Relaxed surfaces of Ta2GaSb3 (P-4m2)

Miller indices refer to the conventional cell with roughly a = 3.8 Å, c = 8.5 Å. A slab's termination, or an adsorbate's site, needn't be the most stable one. Unless it was free, the lattice is the bulk crystal's, which may come from another functional.

A (001) slab (2 Ga, 6 Sb and 4 Ta atoms), relaxed in r2SCAN:
12
Lattice="3.8398 0 0 0 3.8398 0 0 0 29.6184" pbc="T T F"
Sb 0 1.92 7.412
Ta 1.92 0 8.577
Ga 0 0 10.659
Sb 1.92 1.92 10.66
Ta 0 1.92 12.783
Sb 1.92 0 13.884
Sb 0 1.92 15.735
Ta 1.92 0 16.835
Ga 0 0 18.96
Sb 1.92 1.92 18.959
Ta 0 1.92 21.042
Sb 1.92 0 22.206

A (111) slab (5 Ga, 15 Sb and 10 Ta atoms), relaxed in r2SCAN:
30
Lattice="5.4304 0 0 2.7152 8.7228 0 0 0 26.4841" pbc="T T F"
Sb 4.059 2.463 7.674
Ta 1.365 1.505 7.823
Sb 2.697 7.781 7.78
Ga 5.45 7.938 7.93
Sb 6.743 4.42 8.348
Ta 4.018 5.322 8.831
Ta 4.096 0.705 10.057
Sb 1.375 1.764 10.49
Ga 2.715 7.035 10.554
Sb 5.428 7.012 10.592
Sb 4.074 3.499 10.962
Ta 6.789 4.57 11.314
Ta 4.099 8.6 12.628
Sb 4.097 0.936 12.925
Sb 2.723 6.187 13.242
Ga 5.441 6.187 13.242
Sb 1.382 2.716 13.559
Ta 4.099 3.774 13.856
Ta 6.789 7.804 15.17
Sb 1.359 0.153 15.522
Ga 2.715 5.339 15.93
Sb 5.428 5.363 15.892
Sb 4.09 1.888 15.994
Ta 1.381 2.946 16.427
Ta 4.018 7.053 17.653
Sb 6.743 7.955 18.136
Ga 5.45 4.437 18.554
Ta 4.08 2.146 18.661
Sb 2.697 4.594 18.704
Sb 1.344 1.188 18.81

A (110) slab (10 Ga, 30 Sb and 20 Ta atoms), relaxed in r2SCAN with the first 16 atoms held:
60
Lattice="8.2894 0 0 0 10.8607 0 0 0 28.4759" pbc="T T F"
Ga 0 0 12.88
Sb 0 2.715 12.88
Ga 0 5.43 12.88
Sb 0 8.146 12.88
Sb 3.214 1.358 14.238
Ta 6.173 1.358 14.238
Ta 2.116 4.073 14.238
Sb 5.075 4.073 14.238
Sb 3.214 6.788 14.238
Ta 6.173 6.788 14.238
Ta 2.116 9.503 14.238
Sb 5.075 9.503 14.238
Sb 0 0 15.596
Ga 0 2.715 15.596
Sb 0 5.43 15.596
Ga 0 8.146 15.596
Sb 0.018 8.208 7.331
Ga 7.262 10.706 7.307
Sb 3.062 1.318 8.686
Sb 5.215 4.121 8.669
Sb 3.173 6.714 8.768
Sb 5.018 9.513 8.85
Ta 6.144 6.905 9.016
Ta 2.095 9.403 9.019
Ta 6.026 1.428 9.081
Ta 2.278 3.992 9.173
Ga 8.27 2.722 9.868
Sb 0.022 5.414 9.977
Sb 8.265 0.034 10.099
Ga 8.28 8.143 10.13
Ta 6.181 4.093 11.548
Ta 2.11 1.344 11.553
Sb 5.031 1.368 11.623
Sb 3.271 4.073 11.641
Ta 2.115 6.78 11.559
Sb 5.051 6.786 11.574
Sb 3.219 9.5 11.576
Ta 6.155 9.507 11.558
Sb 5.021 6.788 16.836
Ta 2.133 1.365 16.919
Sb 5.068 1.355 16.9
Sb 3.259 4.083 16.85
Ta 6.181 4.058 16.922
Ta 2.11 6.805 16.927
Sb 3.237 9.502 16.904
Ta 6.173 9.497 16.917
Ga 0.01 10.859 18.345
Sb 0.023 2.75 18.382
Sb 8.266 8.13 18.493
Ga 0.021 5.439 18.608
Ta 6.01 6.706 19.306
Ta 2.264 4.143 19.392
Ta 6.193 1.257 19.456
Ta 2.142 9.622 19.461
Sb 3.272 1.366 19.629
Sb 5.116 9.428 19.708
Sb 5.229 4.033 19.792
Sb 3.073 6.836 19.806
Sb 8.264 0.062 21.149
Ga 1.027 2.558 21.165

A (101) slab (4 Ga, 12 Sb and 8 Ta atoms), relaxed in r2SCAN with the first 10 atoms held:
24
Lattice="3.8398 0 0 0 9.1356 0 0 0 27.8767" pbc="T T F"
Ga 0 5.908 11.325
Ta 0 3.181 12.178
Ta 1.92 7.828 12.215
Sb 1.92 5.101 13.067
Sb 1.92 1.377 13.458
Sb 0 8.017 14.418
Ga 0 4.294 14.809
Ta 0 1.567 15.662
Ta 1.92 6.214 15.699
Sb 1.92 3.487 16.551
Sb 0 2.064 7.56
Ga 0 7.426 7.625
Ta 1.92 0.275 8.787
Ta 0 4.679 8.877
Sb 1.92 6.673 9.465
Sb 1.92 2.929 9.979
Sb 0 0.457 10.938
Sb 1.92 8.935 16.917
Sb 0 6.476 17.912
Ga 0 2.758 18.465
Ta 0 0.053 19.039
Ta 1.92 4.715 19.012
Sb 1.92 1.943 20.274
Sb 1.92 7.34 20.312
